Relaxed structures: Ge0.875Sn0.125/Si0.03125Ge0.96875 on Si0.46875Ge0.53125(001)

Each layer is strained to the substrate's lattice, and an alloy is one quasirandom cell.

Bulk Si0.03125Ge0.96875, strained in its (001) plane (Si0.03125Ge0.96875), relaxed in r2SCAN+rVV10:
{"group": "Pmm2", "cell": {"a": 7.846, "b": 7.846, "c": 11.427}, "sites": [["Ge", "1a", 0, 0, 0.0624], ["Ge", "1a", 0, 0, 0.5625], ["Ge", "1b", 0, 0.5, 0.0625], ["Ge", "1b", 0, 0.5, 0.5625], ["Ge", "1c", 0.5, 0, 0.0623], ["Ge", "1c", 0.5, 0, 0.5625], ["Ge", "1d", 0.5, 0.5, 0.5624], ["Ge", "2e", 0.2501, 0, 0.1874], ["Ge", "2e", 0.2507, 0, 0.6881], ["Ge", "2f", 0.25, 0.5, 0.6874], ["Ge", "2f", 0.2534, 0.5, 0.1856], ["Ge", "2g", 0, 0.2501, 0.9375], ["Ge", "2g", 0, 0.2506, 0.437], ["Ge", "2h", 0.5, 0.25, 0.4375], ["Ge", "2h", 0.5, 0.2535, 0.9394], ["Ge", "4i", 0.2505, 0.2505, 0.312], ["Ge", "4i", 0.2505, 0.2506, 0.8131], ["Si", "1d", 0.5, 0.5, 0.0625]]}

A superlattice of the two layers (89 Ge, 2 Si and 5 Sn atoms), relaxed in r2SCAN:
96
Lattice="7.8461 0 0 0 7.8461 0 0 0 34.9365" pbc="T T T"
Ge 7.827 3.952 0.74
Ge 3.943 3.921 0.757
Ge 3.932 7.843 0.793
Ge 7.843 7.811 0.764
Ge 1.95 3.951 2.145
Ge 5.897 3.936 2.223
Ge 1.95 7.813 2.209
Ge 5.902 7.823 2.232
Ge 1.881 1.989 3.537
Ge 5.973 1.958 3.636
Ge 1.978 5.849 3.663
Ge 5.874 5.877 3.711
Ge 0.054 1.984 5.107
Sn 3.878 1.977 5.121
Ge 0.026 5.858 5.106
Ge 3.903 5.849 5.17
Ge 0.105 7.835 6.501
Ge 0.03 3.933 6.598
Ge 3.797 7.766 6.629
Ge 3.908 3.979 6.725
Sn 5.912 0.05 8.043
Ge 5.929 3.903 8.062
Ge 1.93 3.956 8.145
Ge 1.911 7.803 8.133
Ge 1.883 1.957 9.531
Ge 5.982 2.061 9.605
Ge 1.94 5.881 9.66
Sn 5.878 5.817 9.755
Ge 0.03 1.984 11.11
Sn 3.912 1.984 11.121
Ge 0.105 5.871 11.217
Ge 3.797 5.864 11.248
Ge 0.022 0.01 12.582
Ge 0.049 3.919 12.621
Ge 3.9 7.791 12.699
Ge 3.874 3.978 12.753
Ge 5.929 3.958 14.072
Ge 1.923 7.844 14.105
Ge 5.922 7.811 14.057
Ge 1.913 3.93 14.168
Ge 1.867 1.945 15.533
Ge 5.976 1.956 15.451
Ge 1.929 5.904 15.593
Ge 5.917 5.891 15.57
Ge 7.823 1.927 17.03
Sn 3.944 1.959 17.012
Ge 3.928 5.893 17.001
Ge 7.84 5.918 17.064
Si 7.835 0.004 18.469
Ge 7.838 3.918 18.458
Ge 3.93 4.017 18.53
Ge 3.933 7.758 18.54
Ge 1.944 3.94 19.921
Ge 5.902 3.946 19.935
Ge 1.918 7.832 19.901
Ge 5.929 7.826 19.92
Ge 1.962 1.959 21.337
Ge 5.885 1.96 21.344
Ge 1.931 5.89 21.37
Ge 5.916 5.889 21.386
Ge 0.002 1.963 22.783
Ge 3.922 1.958 22.784
Ge 0.004 5.885 22.837
Ge 3.92 5.889 22.782
Ge 0.002 0.013 24.241
Ge 3.922 0 24.227
Ge 0.002 3.911 24.24
Ge 3.922 3.924 24.227
Ge 1.965 0.004 25.669
Ge 5.883 0.004 25.668
Ge 1.96 3.919 25.674
Ge 5.887 3.92 25.673
Ge 1.96 1.959 27.109
Ge 5.888 1.958 27.11
Ge 1.957 5.887 27.105
Ge 5.89 5.888 27.106
Ge 3.922 1.961 28.532
Ge 3.923 5.883 28.534
Ge 0.002 1.935 28.558
Ge 0.002 5.91 28.559
Si 0.003 0 29.966
Ge 3.921 0.003 29.962
Ge 0.003 3.921 29.973
Ge 3.923 3.918 29.967
Ge 1.937 0.002 31.379
Ge 5.91 0.004 31.365
Ge 1.966 3.917 31.409
Ge 5.883 3.916 31.401
Ge 5.892 1.947 32.83
Ge 1.956 1.951 32.843
Ge 1.969 5.89 32.826
Ge 5.879 5.895 32.806
Ge 7.836 5.888 34.228
Ge 3.931 1.945 34.27
Ge 7.841 1.952 34.287
Ge 3.935 5.895 34.267
